Relaxed structures from a DFT study of the CsCl-type RuSi(110) / 6.7 O atoms per nm² / CsCl-type RuSi(110) junction

They can include metastable forms and reference structures, such as a clean host or a free molecule. Learned potentials proposed many of the starting structures, and made any amorphous part.

The stack (O4Ru53Si53), relaxed in r2SCAN under constraints:
110
Lattice="7.1371 0 0 2.379 8.4111 0 0 0 34" pbc="T T F"
Si 3.569 0 6.5
Ru 5.948 0.841 6.5
Si 1.19 1.682 6.5
Ru 3.569 2.523 6.5
Si 5.948 3.364 6.5
Ru 1.19 4.206 6.5
Si 3.569 5.047 6.5
Ru 5.948 5.888 6.5
Si 8.327 6.729 6.5
Ru 3.569 7.57 6.5
Si 0 0 8.56
Ru 2.379 0.841 8.56
Si 4.758 1.682 8.56
Ru 7.137 2.523 8.56
Si 2.379 3.364 8.56
Ru 4.758 4.206 8.56
Si 7.137 5.047 8.56
Ru 2.379 5.888 8.56
Si 4.758 6.729 8.56
Ru 7.137 7.57 8.56
Ru 5.953 0.841 10.593
Si 1.198 1.673 10.61
Ru 3.555 2.506 10.606
Si 5.938 3.372 10.629
Ru 1.193 4.204 10.592
Si 3.563 5.047 10.61
Ru 5.952 5.899 10.609
Si 8.336 6.722 10.641
Ru 3.574 7.568 10.612
Si 5.951 8.408 10.614
Ru 7.153 2.525 12.609
Ru 4.757 4.184 12.62
Ru 2.345 5.892 12.64
Ru 2.368 0.816 12.681
Si 4.757 1.664 12.699
Si 2.411 3.407 12.679
Si 7.114 5.057 12.696
Si 4.707 6.686 12.721
Ru 7.141 7.607 12.652
Si 2.38 8.406 12.694
Si 5.952 3.327 14.58
Ru 6.015 0.906 14.701
Ru 3.587 2.461 14.691
Ru 8.236 4.148 14.672
Ru 6.029 5.992 14.653
Si 8.363 6.725 14.692
Si 3.59 0.023 14.835
Si 1.222 1.627 14.799
Ru 3.55 7.557 14.787
O 2.956 4.271 15.996
Si 3.726 5.776 16.265
Si 6.858 4.785 16.632
O 5.252 5.28 16.685
Ru 7.303 7.693 16.721
Si 0.057 0.018 16.906
Ru 2.408 0.874 16.87
Si 4.789 1.673 16.867
Ru 7.146 2.508 16.863
Si 2.32 3.183 17.152
O 7.567 5.769 17.742
O 3.145 5.936 17.814
Si 6.016 8.249 18.922
Ru 5.931 0.84 18.977
Si 1.179 1.595 19.044
Ru 3.59 2.518 18.998
Si 5.914 3.22 18.97
Ru 8.247 4.049 19.098
Ru 3.68 7.617 19.061
Si 3.534 4.962 19.176
Ru 5.907 5.703 19.231
Si 2.352 8.287 20.955
Ru 2.396 0.804 21.101
Si 4.768 1.577 21.09
Ru 7.122 2.416 21.13
Si 2.351 3.275 21.087
Si 7.144 5.016 21.118
Ru 2.396 5.789 21.136
Si 4.747 6.638 21.095
Ru 7.13 7.519 21.13
Ru 4.723 4.063 21.176
Si 1.194 1.582 23.141
Si 3.551 4.959 23.14
Si 5.961 8.323 23.123
Ru 5.958 0.749 23.176
Ru 3.557 2.42 23.2
Si 5.94 3.263 23.167
Ru 1.174 4.116 23.169
Ru 5.945 5.797 23.167
Si 8.319 6.654 23.159
Ru 3.578 7.486 23.152
Ru 2.377 0.749 25.211
Si 4.756 1.59 25.211
Ru 7.135 2.431 25.211
Si 2.377 3.272 25.211
Ru 4.756 4.113 25.211
Si 7.135 4.954 25.211
Ru 2.377 5.795 25.211
Si 4.756 6.636 25.211
Ru 7.135 7.478 25.211
Si 2.377 8.319 25.211
Ru 5.945 0.749 27.271
Si 1.187 1.59 27.271
Ru 3.566 2.431 27.271
Si 5.945 3.272 27.271
Ru 1.187 4.113 27.271
Si 3.566 4.954 27.271
Ru 5.945 5.795 27.271
Si 8.324 6.636 27.271
Ru 3.566 7.478 27.271
Si 5.945 8.319 27.271

The stack (O4Ru53Si53), relaxed in r2SCAN under constraints:
110
Lattice="7.1371 0 0 2.379 8.4111 0 0 0 34" pbc="T T F"
Si 3.569 0 6.5
Ru 5.948 0.841 6.5
Si 1.19 1.682 6.5
Ru 3.569 2.523 6.5
Si 5.948 3.364 6.5
Ru 1.19 4.206 6.5
Si 3.569 5.047 6.5
Ru 5.948 5.888 6.5
Si 8.327 6.729 6.5
Ru 3.569 7.57 6.5
Si 0 0 8.56
Ru 2.379 0.841 8.56
Si 4.758 1.682 8.56
Ru 7.137 2.523 8.56
Si 2.379 3.364 8.56
Ru 4.758 4.206 8.56
Si 7.137 5.047 8.56
Ru 2.379 5.888 8.56
Si 4.758 6.729 8.56
Ru 7.137 7.57 8.56
Si 3.567 0.026 10.607
Ru 5.955 0.841 10.581
Si 1.186 1.694 10.637
Ru 3.553 2.499 10.589
Si 5.94 3.344 10.608
Ru 8.332 4.231 10.618
Si 3.57 5.025 10.604
Ru 5.952 5.902 10.613
Si 8.314 6.741 10.61
Ru 3.573 7.568 10.651
Ru 7.149 2.489 12.609
Ru 4.687 4.189 12.575
Ru 7.166 7.635 12.642
Si 0.033 0.05 12.7
Ru 2.43 0.88 12.722
Si 2.351 3.342 12.741
Si 7.085 5.015 12.656
Ru 2.347 5.877 12.73
Si 4.747 6.717 12.669
Si 4.793 1.725 12.76
Ru 5.928 5.823 14.523
Si 3.593 4.973 14.623
Si 8.405 6.957 14.56
Ru 8.21 4.083 14.714
Ru 3.614 7.672 14.705
Ru 5.927 0.836 14.797
Si 1.139 1.684 14.773
Ru 3.656 2.615 14.864
Si 5.976 8.369 14.865
O 7.781 5.98 15.737
Si 5.615 3.875 15.923
O 3.24 5.942 15.997
Si 2.212 3.226 16.663
Ru 2.434 0.882 16.878
Si 4.789 1.625 16.947
Si 0.049 0.049 16.958
Ru 7.135 2.427 16.97
O 5.299 5.099 17.143
Ru 7.291 7.643 17.053
Si 3.804 5.721 17.55
O 2.961 4.249 17.811
Si 5.978 8.36 18.947
Si 1.25 1.599 18.997
Si 8.385 6.626 19.049
Ru 3.586 7.524 18.969
Ru 6.032 0.816 19.091
Ru 3.634 2.397 19.075
Si 6.062 3.314 19.096
Ru 6.08 5.876 19.064
Ru 1.215 4.067 19.169
Si 7.164 4.99 21.048
Si 4.8 6.598 20.968
Ru 2.416 0.747 21.08
Si 4.805 1.608 21.06
Si 2.451 3.352 21.079
Ru 4.814 4.106 21.135
Ru 2.417 5.853 21.131
Ru 7.172 7.522 21.104
Si 2.425 8.337 21.075
Ru 7.186 2.443 21.161
Si 1.245 1.602 23.142
Si 5.986 3.303 23.123
Si 3.622 4.983 23.13
Si 8.389 6.654 23.114
Si 5.995 8.334 23.137
Ru 5.995 0.76 23.168
Ru 3.605 2.435 23.151
Ru 1.252 4.134 23.164
Ru 6.007 5.821 23.151
Ru 3.635 7.505 23.156
Ru 2.431 0.769 25.194
Si 4.81 1.61 25.194
Ru 7.189 2.451 25.194
Si 2.431 3.293 25.194
Ru 4.81 4.134 25.194
Si 7.189 4.975 25.194
Ru 2.431 5.816 25.194
Si 4.81 6.657 25.194
Ru 7.189 7.498 25.194
Si 2.431 8.339 25.194
Ru 5.999 0.769 27.255
Si 1.241 1.61 27.255
Ru 3.62 2.451 27.255
Si 5.999 3.293 27.255
Ru 1.241 4.134 27.255
Si 3.62 4.975 27.255
Ru 5.999 5.816 27.255
Si 8.378 6.657 27.255
Ru 3.62 7.498 27.255
Si 5.999 8.339 27.255

The stack (O4Ru53Si53), relaxed in r2SCAN under constraints:
110
Lattice="7.1371 0 0 2.379 8.4111 0 0 0 34" pbc="T T F"
Si 3.569 0 6.5
Ru 5.948 0.841 6.5
Si 1.19 1.682 6.5
Ru 3.569 2.523 6.5
Si 5.948 3.364 6.5
Ru 1.19 4.206 6.5
Si 3.569 5.047 6.5
Ru 5.948 5.888 6.5
Si 8.327 6.729 6.5
Ru 3.569 7.57 6.5
Si 0 0 8.56
Ru 2.379 0.841 8.56
Si 4.758 1.682 8.56
Ru 7.137 2.523 8.56
Si 2.379 3.364 8.56
Ru 4.758 4.206 8.56
Si 7.137 5.047 8.56
Ru 2.379 5.888 8.56
Si 4.758 6.729 8.56
Ru 7.137 7.57 8.56
Si 3.552 0.007 10.624
Ru 5.929 0.838 10.609
Si 1.178 1.677 10.647
Ru 3.564 2.524 10.589
Si 5.931 3.379 10.631
Ru 1.195 4.21 10.588
Si 3.584 5.047 10.646
Ru 5.967 5.912 10.601
Si 8.323 6.74 10.626
Ru 3.555 7.551 10.589
Ru 2.366 0.784 12.608
Ru 7.159 2.511 12.625
Ru 4.772 4.203 12.593
Si 7.155 5.016 12.623
Si 7.113 0.015 12.7
Si 4.804 1.684 12.738
Si 2.353 3.374 12.666
Ru 2.399 5.867 12.653
Si 4.759 6.737 12.733
Ru 7.147 7.559 12.712
Ru 3.473 2.38 14.594
Ru 1.269 4.132 14.727
Ru 3.566 7.644 14.695
Si 3.433 0.032 14.831
Ru 5.941 0.875 14.759
Si 1.097 1.769 14.823
Si 3.233 5.352 14.863
O 4.586 4.331 14.955
O 6.744 5.484 15.026
Si 7.753 6.88 14.991
Si 5.898 4.493 16.044
Si 4.764 1.957 16.719
Ru 2.042 6.177 16.779
Ru 2.156 0.853 16.875
Ru 7.043 2.684 16.899
Si 4.232 6.906 16.946
Si 6.96 0.245 16.97
Si 2.169 3.821 16.997
Ru 7.019 8.048 17.009
O 5.325 5.649 17.088
O 3.797 3.338 17.185
Si 3.424 0.164 19.049
Si 1.084 1.81 18.973
Ru 8.243 4.348 19.041
Si 8.23 6.831 18.971
Ru 3.428 7.761 19.041
Ru 5.883 1.083 19.101
Ru 3.397 2.523 19.133
Si 5.994 3.556 19.098
Ru 5.941 6.128 19.108
Si 2.311 3.576 20.992
Si 4.631 6.833 20.991
Si 7.018 0.169 21.089
Si 4.636 1.847 21.089
Ru 7.088 2.701 21.146
Ru 4.688 4.332 21.124
Si 7.037 5.236 21.078
Ru 2.261 6.069 21.136
Ru 7.051 7.762 21.129
Ru 2.254 0.947 21.159
Si 3.467 0.15 23.141
Si 5.844 3.536 23.118
Si 3.469 5.205 23.125
Si 8.25 6.878 23.125
Ru 5.859 1.012 23.17
Si 1.104 1.836 23.161
Ru 3.468 2.679 23.164
Ru 8.24 4.364 23.176
Ru 5.858 6.052 23.157
Ru 3.471 7.714 23.188
Si 7.038 0.161 25.201
Ru 2.28 1.002 25.201
Si 4.659 1.843 25.201
Ru 7.038 2.684 25.201
Si 2.28 3.525 25.201
Ru 4.659 4.366 25.201
Si 7.038 5.207 25.201
Ru 2.28 6.048 25.201
Si 4.659 6.89 25.201
Ru 7.038 7.731 25.201
Si 3.47 0.161 27.261
Ru 5.849 1.002 27.261
Si 1.091 1.843 27.261
Ru 3.47 2.684 27.261
Si 5.849 3.525 27.261
Ru 8.228 4.366 27.261
Si 3.47 5.207 27.261
Ru 5.849 6.048 27.261
Si 8.228 6.89 27.261
Ru 3.47 7.731 27.261

The stack (O4Ru53Si53), relaxed in r2SCAN under constraints:
110
Lattice="7.1371 0 0 2.379 8.4111 0 0 0 34" pbc="T T F"
Si 3.569 0 6.5
Ru 5.948 0.841 6.5
Si 1.19 1.682 6.5
Ru 3.569 2.523 6.5
Si 5.948 3.364 6.5
Ru 1.19 4.206 6.5
Si 3.569 5.047 6.5
Ru 5.948 5.888 6.5
Si 8.327 6.729 6.5
Ru 3.569 7.57 6.5
Si 0 0 8.56
Ru 2.379 0.841 8.56
Si 4.758 1.682 8.56
Ru 7.137 2.523 8.56
Si 2.379 3.364 8.56
Ru 4.758 4.206 8.56
Si 7.137 5.047 8.56
Ru 2.379 5.888 8.56
Si 4.758 6.729 8.56
Ru 7.137 7.57 8.56
Si 3.566 -0.001 10.618
Ru 5.954 0.851 10.611
Si 1.2 1.69 10.637
Ru 3.579 2.518 10.606
Si 5.944 3.371 10.613
Ru 1.196 4.211 10.557
Si 3.553 5.044 10.637
Ru 5.923 5.869 10.611
Si 8.319 6.723 10.648
Ru 3.57 7.57 10.587
Ru 2.351 0.836 12.619
Ru 7.171 2.619 12.617
Ru 2.373 5.865 12.611
Ru 7.15 7.544 12.632
Si 4.717 1.654 12.736
Si 2.385 3.367 12.712
Ru 4.734 4.163 12.68
Si 7.132 5.065 12.737
Si 4.798 6.752 12.683
Si 9.494 8.402 12.66
Ru 6.062 0.986 14.568
Si 1.195 1.707 14.616
Ru 3.463 7.484 14.606
Ru 1.242 4.293 14.734
Ru 5.899 5.798 14.711
Ru 3.527 2.477 14.815
Si 5.936 3.373 14.821
Si 8.243 6.821 14.833
Si 3.577 4.986 14.877
O 5.18 7.7 16.03
O 7.668 7.986 16.002
Si 3.938 0.551 16.138
Ru 7.218 2.591 16.742
Si 2.461 3.402 16.846
Ru 4.813 4.161 16.878
Si 7.104 5.006 16.865
Ru 2.313 5.803 16.949
Si 3.733 7.801 16.954
O 1.43 1.047 17.299
O 4.036 0.607 17.853
Si 6.035 3.145 18.789
Si 3.629 4.825 18.93
Si 1.188 1.448 18.996
Ru 3.706 2.454 19.046
Ru 1.247 3.95 18.99
Si 8.351 6.521 19.032
Ru 6.025 0.726 19.125
Ru 6.073 5.622 19.073
Si 5.837 7.965 19.078
Ru 3.576 7.203 19.173
Ru 2.437 0.654 21.013
Si 2.442 3.161 21.009
Si 4.82 1.484 21.054
Ru 7.207 2.338 21.123
Ru 4.79 4.015 21.145
Si 7.174 4.808 21.056
Ru 2.351 5.629 21.149
Si 4.8 6.47 21.124
Ru 7.16 7.373 21.081
Si 2.403 8.216 21.051
Ru 5.98 0.63 23.141
Si 1.221 1.484 23.136
Ru 3.594 2.295 23.14
Si 5.988 3.157 23.135
Si 3.595 4.822 23.144
Si 8.357 6.508 23.149
Ru 3.605 7.377 23.125
Si 5.983 8.208 23.137
Ru 1.213 3.987 23.188
Ru 5.983 5.692 23.161
Ru 2.412 0.631 25.196
Si 4.791 1.472 25.196
Ru 7.17 2.314 25.196
Si 2.412 3.155 25.196
Ru 4.791 3.996 25.196
Si 7.17 4.837 25.196
Ru 2.412 5.678 25.196
Si 4.791 6.519 25.196
Ru 7.17 7.36 25.196
Si 2.412 8.201 25.196
Ru 5.981 0.631 27.256
Si 1.223 1.472 27.256
Ru 3.602 2.314 27.256
Si 5.981 3.155 27.256
Ru 1.223 3.996 27.256
Si 3.602 4.837 27.256
Ru 5.981 5.678 27.256
Si 8.36 6.519 27.256
Ru 3.602 7.36 27.256
Si 5.981 8.201 27.256

The stack (O4Ru53Si53), relaxed in r2SCAN under constraints:
110
Lattice="7.1371 0 0 2.379 8.4111 0 0 0 34" pbc="T T F"
Si 3.569 0 6.5
Ru 5.948 0.841 6.5
Si 1.19 1.682 6.5
Ru 3.569 2.523 6.5
Si 5.948 3.364 6.5
Ru 1.19 4.206 6.5
Si 3.569 5.047 6.5
Ru 5.948 5.888 6.5
Si 8.327 6.729 6.5
Ru 3.569 7.57 6.5
Si 0 0 8.56
Ru 2.379 0.841 8.56
Si 4.758 1.682 8.56
Ru 7.137 2.523 8.56
Si 2.379 3.364 8.56
Ru 4.758 4.206 8.56
Si 7.137 5.047 8.56
Ru 2.379 5.888 8.56
Si 4.758 6.729 8.56
Ru 7.137 7.57 8.56
Si 3.566 0.004 10.626
Ru 5.951 0.842 10.6
Si 1.198 1.68 10.643
Ru 3.582 2.526 10.6
Si 5.949 3.364 10.616
Ru 1.195 4.208 10.574
Si 3.573 5.04 10.612
Ru 5.933 5.879 10.599
Si 8.311 6.737 10.634
Ru 3.568 7.56 10.601
Ru 2.361 0.862 12.623
Ru 7.133 2.563 12.62
Ru 2.363 5.856 12.618
Ru 7.147 7.539 12.626
Si 7.124 0.016 12.701
Si 4.743 1.638 12.745
Si 2.364 3.353 12.675
Ru 4.743 4.2 12.66
Si 7.128 5.037 12.705
Si 4.788 6.779 12.704
Ru 6.045 0.957 14.635
Si 8.382 6.736 14.642
Ru 3.535 7.499 14.602
Si 1.203 1.663 14.742
Ru 3.539 2.549 14.738
Ru 1.199 4.195 14.706
Ru 5.976 5.816 14.699
Si 5.911 3.394 14.824
Si 3.552 5.037 14.754
O 5.341 7.654 16.032
Si 3.7 0.775 16.176
O 5.273 0.306 16.476
Ru 7.239 2.593 16.842
Si 2.333 3.445 16.842
Ru 4.698 4.307 16.84
Ru 2.259 5.876 16.782
Si 7.094 4.952 16.856
Si 4.464 6.651 17.114
Si 8.394 7.735 17.61
O 3.233 1.052 17.744
O 7.029 7.658 18.611
Si 5.828 3.378 18.851
Ru 8.139 4.273 19.029
Ru 3.325 7.616 19.007
Si 5.529 8.389 19.033
Si 0.948 1.868 19.063
Ru 3.465 2.738 19.076
Si 3.329 5.13 19.07
Ru 5.661 5.825 19.101
Ru 5.877 1.056 19.31
Ru 2.226 0.926 21.014
Si 6.968 0.05 21.137
Si 2.238 3.482 21.066
Si 7.025 5.147 21.067
Si 4.576 6.795 21.098
Si 4.575 1.788 21.168
Ru 7.058 2.689 21.208
Ru 4.584 4.27 21.194
Ru 2.216 5.971 21.199
Ru 6.934 7.647 21.258
Si 3.417 0.079 23.187
Ru 5.802 0.956 23.208
Si 1.018 1.803 23.198
Ru 3.387 2.58 23.187
Si 5.798 3.479 23.189
Ru 8.178 4.322 23.249
Si 3.402 5.144 23.165
Ru 5.763 5.965 23.233
Si 8.15 6.824 23.213
Ru 3.424 7.703 23.173
Si 6.974 0.103 25.25
Ru 2.216 0.944 25.25
Si 4.595 1.785 25.25
Ru 6.974 2.626 25.25
Si 2.216 3.467 25.25
Ru 4.595 4.308 25.25
Si 6.974 5.149 25.25
Ru 2.216 5.991 25.25
Si 4.595 6.832 25.25
Ru 6.974 7.673 25.25
Si 3.406 0.103 27.31
Ru 5.785 0.944 27.31
Si 1.027 1.785 27.31
Ru 3.406 2.626 27.31
Si 5.785 3.467 27.31
Ru 8.164 4.308 27.31
Si 3.406 5.149 27.31
Ru 5.785 5.991 27.31
Si 8.164 6.832 27.31
Ru 3.406 7.673 27.31

The stack (O4Ru52Si52), relaxed in r2SCAN under constraints:
108
Lattice="7.1371 0 0 2.379 8.4111 0 0 0 34" pbc="T T F"
Si 3.569 0 6.5
Ru 5.948 0.841 6.5
Si 1.19 1.682 6.5
Ru 3.569 2.523 6.5
Si 5.948 3.364 6.5
Ru 1.19 4.206 6.5
Si 3.569 5.047 6.5
Ru 5.948 5.888 6.5
Si 8.327 6.729 6.5
Ru 3.569 7.57 6.5
Si 0 0 8.56
Ru 2.379 0.841 8.56
Si 4.758 1.682 8.56
Ru 7.137 2.523 8.56
Si 2.379 3.364 8.56
Ru 4.758 4.206 8.56
Si 7.137 5.047 8.56
Ru 2.379 5.888 8.56
Si 4.758 6.729 8.56
Ru 7.137 7.57 8.56
Si 3.566 0 10.621
Ru 5.964 0.856 10.61
Si 1.203 1.688 10.642
Ru 3.578 2.514 10.589
Si 5.947 3.369 10.621
Ru 1.197 4.215 10.559
Si 3.563 5.04 10.628
Ru 5.924 5.872 10.602
Si 8.318 6.726 10.638
Ru 3.57 7.565 10.596
Ru 2.36 0.854 12.624
Ru 7.178 2.616 12.627
Ru 4.724 4.156 12.649
Ru 2.378 5.854 12.618
Ru 7.164 7.537 12.608
Si 4.72 1.655 12.717
Si 2.38 3.358 12.709
Si 7.148 5.053 12.702
Si 4.768 6.782 12.72
Si 9.509 8.401 12.67
Ru 6.046 0.986 14.562
Ru 5.902 5.779 14.642
Ru 3.481 7.502 14.613
Si 1.201 1.654 14.704
Ru 3.532 2.504 14.79
Si 5.941 3.368 14.783
Ru 1.214 4.279 14.751
Si 3.548 5.024 14.828
Si 8.31 6.783 14.781
O 7.516 7.902 15.812
Si 3.933 0.607 16.147
O 5.066 7.872 16.086
Ru 7.272 2.523 16.784
Si 2.419 3.319 16.826
Ru 4.788 4.209 16.809
Si 7.175 4.912 16.91
Ru 2.409 5.811 16.893
Si 4.671 6.604 17.102
O 4.256 0.676 17.805
O 8.749 7.475 17.984
Si 7.265 7.725 18.624
Si 1.223 1.56 18.823
Si 5.959 3.255 18.811
Ru 3.577 2.514 18.916
Si 3.502 4.927 18.949
Ru 5.909 5.792 18.902
Ru 1.168 4.058 18.956
Ru 3.412 7.46 18.95
Ru 2.294 0.79 20.945
Si 4.712 1.539 20.86
Ru 7.032 2.406 20.917
Si 2.377 3.267 20.914
Si 7.133 4.989 20.891
Si 4.693 6.697 20.869
Si 9.406 8.341 20.906
Ru 4.742 4.146 20.976
Ru 2.344 5.781 21.02
Ru 7.081 7.504 20.987
Si 1.15 1.583 22.941
Ru 5.893 0.762 23.001
Ru 3.524 2.447 22.995
Si 5.902 3.276 22.977
Ru 8.26 4.096 22.997
Si 3.519 4.975 22.963
Ru 5.902 5.806 23.011
Si 8.27 6.65 22.983
Ru 3.524 7.497 23.005
Si 5.886 8.338 22.96
Ru 2.325 0.759 25.035
Si 4.705 1.6 25.035
Ru 7.084 2.441 25.035
Si 2.325 3.283 25.035
Ru 4.705 4.124 25.035
Si 7.084 4.965 25.035
Ru 2.325 5.806 25.035
Si 4.705 6.647 25.035
Ru 7.084 7.488 25.035
Si 9.463 8.329 25.035
Ru 5.894 0.759 27.095
Si 1.136 1.6 27.095
Ru 3.515 2.441 27.095
Si 5.894 3.283 27.095
Ru 8.273 4.124 27.095
Si 3.515 4.965 27.095
Ru 5.894 5.806 27.095
Si 8.273 6.647 27.095
Ru 3.515 7.488 27.095
Si 5.894 8.329 27.095

The stack (O4Ru53Si53), relaxed in r2SCAN under constraints:
110
Lattice="7.1371 0 0 2.379 8.4111 0 0 0 34" pbc="T T F"
Si 3.569 0 6.5
Ru 5.948 0.841 6.5
Si 1.19 1.682 6.5
Ru 3.569 2.523 6.5
Si 5.948 3.364 6.5
Ru 1.19 4.206 6.5
Si 3.569 5.047 6.5
Ru 5.948 5.888 6.5
Si 8.327 6.729 6.5
Ru 3.569 7.57 6.5
Si 0 0 8.56
Ru 2.379 0.841 8.56
Si 4.758 1.682 8.56
Ru 7.137 2.523 8.56
Si 2.379 3.364 8.56
Ru 4.758 4.206 8.56
Si 7.137 5.047 8.56
Ru 2.379 5.888 8.56
Si 4.758 6.729 8.56
Ru 7.137 7.57 8.56
Si 3.564 0 10.604
Ru 5.931 0.823 10.631
Si 1.185 1.688 10.634
Ru 3.582 2.531 10.582
Si 5.943 3.382 10.621
Ru 1.202 4.217 10.61
Si 3.595 5.039 10.634
Ru 5.976 5.908 10.604
Si 8.329 6.723 10.617
Ru 3.553 7.541 10.585
Ru 2.383 0.794 12.571
Ru 7.162 2.515 12.627
Ru 4.773 4.191 12.595
Si 7.14 0.018 12.673
Si 4.777 1.708 12.74
Si 2.379 3.349 12.685
Si 7.171 5.018 12.726
Ru 2.404 5.883 12.683
Si 4.757 6.755 12.68
Ru 7.127 7.512 12.738
Ru 3.426 2.342 14.608
Ru 5.933 0.826 14.741
Si 1.122 1.754 14.734
Ru 1.26 4.258 14.739
Ru 3.577 7.641 14.668
O 4.961 4.58 14.771
Si 3.428 5.298 14.837
Si 8.238 6.787 14.812
Si 5.909 8.378 14.763
Si 6.297 4.523 15.794
O 3.931 3.163 16.609
O 5.852 5.878 16.696
Ru 2.306 0.752 16.814
Si 4.924 1.781 16.781
Ru 7.229 2.595 16.83
Ru 2.284 6.075 16.8
Si 7.088 0.141 16.87
Si 4.449 6.816 16.929
Ru 7.149 7.796 16.943
Si 2.351 3.722 17.007
Si 6.211 3.421 18.808
O 4.834 4.315 18.85
Ru 5.885 1.066 18.943
Si 1.201 1.735 18.918
Si 8.34 6.766 18.948
Si 3.486 0.183 18.963
Ru 8.303 4.356 19.004
Ru 3.473 7.738 18.998
Ru 3.411 2.56 19.147
Ru 5.984 6.204 19.122
Si 7.066 0.159 21.036
Ru 7.059 2.69 21.042
Si 2.282 3.586 21.009
Si 7.079 5.221 21.047
Si 4.656 6.876 21.007
Ru 2.262 0.948 21.112
Si 4.71 1.839 21.061
Ru 4.661 4.356 21.13
Ru 2.282 6.075 21.113
Ru 7.109 7.82 21.083
Si 3.505 0.157 23.1
Ru 5.9 1.028 23.136
Si 1.129 1.835 23.115
Ru 3.493 2.673 23.131
Si 5.865 3.539 23.087
Ru 8.255 4.345 23.117
Si 3.514 5.199 23.097
Ru 5.907 6.06 23.116
Si 8.275 6.895 23.09
Ru 3.51 7.713 23.154
Si 7.078 0.157 25.167
Ru 2.32 0.998 25.167
Si 4.699 1.839 25.167
Ru 7.079 2.68 25.167
Si 2.32 3.522 25.167
Ru 4.699 4.363 25.167
Si 7.078 5.204 25.167
Ru 2.32 6.045 25.167
Si 4.699 6.886 25.167
Ru 7.078 7.727 25.167
Si 3.51 0.157 27.228
Ru 5.889 0.998 27.228
Si 1.131 1.839 27.228
Ru 3.51 2.68 27.228
Si 5.889 3.522 27.228
Ru 8.268 4.363 27.228
Si 3.51 5.204 27.228
Ru 5.889 6.045 27.228
Si 8.268 6.886 27.228
Ru 3.51 7.727 27.228

The stack (O4Ru53Si53), relaxed in r2SCAN under constraints:
110
Lattice="7.1371 0 0 2.379 8.4111 0 0 0 34" pbc="T T F"
Si 3.569 0 6.5
Ru 5.948 0.841 6.5
Si 1.19 1.682 6.5
Ru 3.569 2.523 6.5
Si 5.948 3.364 6.5
Ru 1.19 4.206 6.5
Si 3.569 5.047 6.5
Ru 5.948 5.888 6.5
Si 8.327 6.729 6.5
Ru 3.569 7.57 6.5
Si 0 0 8.56
Ru 2.379 0.841 8.56
Si 4.758 1.682 8.56
Ru 7.137 2.523 8.56
Si 2.379 3.364 8.56
Ru 4.758 4.206 8.56
Si 7.137 5.047 8.56
Ru 2.379 5.888 8.56
Si 4.758 6.729 8.56
Ru 7.137 7.57 8.56
Ru 5.951 0.838 10.568
Si 1.194 1.673 10.614
Ru 3.55 2.511 10.601
Si 5.939 3.364 10.634
Ru 1.19 4.202 10.598
Si 3.571 5.05 10.626
Ru 5.95 5.892 10.596
Si 8.34 6.728 10.643
Ru 3.587 7.578 10.613
Si 5.958 8.408 10.622
Ru 7.125 2.475 12.602
Ru 4.773 4.173 12.611
Ru 2.362 5.907 12.633
Ru 7.134 7.614 12.618
Ru 2.382 0.838 12.688
Si 4.774 1.671 12.708
Si 2.428 3.4 12.688
Si 7.122 5.056 12.672
Si 4.721 6.7 12.741
Si 2.376 8.4 12.705
Ru 8.272 4.098 14.554
Ru 6.008 5.993 14.59
Ru 5.99 0.839 14.72
Ru 3.63 2.488 14.709
Si 5.989 3.376 14.663
Si 3.562 0.056 14.823
Si 1.206 1.651 14.795
Si 8.4 6.67 14.779
Ru 3.558 7.6 14.812
O 3.158 4.291 16.009
Si 3.952 5.794 16.23
O 8.216 6.008 16.439
O 5.557 5.458 16.733
Ru 7.105 2.598 16.796
Ru 7.096 7.807 16.841
Si 7.144 0.116 16.891
Ru 2.389 0.998 16.892
Si 4.79 1.775 16.883
Si 2.347 3.309 17.139
Si 7.145 4.936 17.161
O 3.378 6.006 17.782
Si 6.013 8.361 18.913
Ru 5.971 0.936 18.98
Si 1.183 1.634 19.019
Ru 3.607 2.565 19.015
Si 5.908 3.322 19.018
Ru 8.263 4.02 19.069
Si 3.456 5.004 19.146
Ru 5.93 5.879 19.108
Ru 3.702 7.693 19.067
Si 9.496 8.373 20.95
Si 7.149 5.106 21.015
Ru 2.395 0.893 21.113
Si 4.771 1.658 21.082
Si 2.37 3.359 21.125
Ru 4.747 4.178 21.12
Ru 2.399 5.871 21.11
Si 4.764 6.741 21.09
Ru 7.132 7.601 21.113
Ru 7.106 2.493 21.157
Si 1.191 1.674 23.142
Si 3.553 5.058 23.124
Ru 5.946 5.885 23.144
Si 8.317 6.741 23.141
Ru 3.571 7.574 23.142
Si 5.967 8.407 23.113
Ru 5.948 0.828 23.178
Ru 3.569 2.526 23.178
Si 5.947 3.362 23.152
Ru 8.316 4.212 23.16
Si 0.001 0.001 25.2
Ru 2.38 0.842 25.2
Si 4.759 1.683 25.2
Ru 7.138 2.524 25.2
Si 2.38 3.365 25.2
Ru 4.759 4.206 25.2
Si 7.138 5.047 25.2
Ru 2.38 5.888 25.2
Si 4.759 6.729 25.2
Ru 7.138 7.571 25.2
Si 3.569 0.001 27.26
Ru 5.948 0.842 27.26
Si 1.19 1.683 27.26
Ru 3.569 2.524 27.26
Si 5.948 3.365 27.26
Ru 1.19 4.206 27.26
Si 3.569 5.047 27.26
Ru 5.948 5.888 27.26
Si 8.327 6.729 27.26
Ru 3.569 7.571 27.26
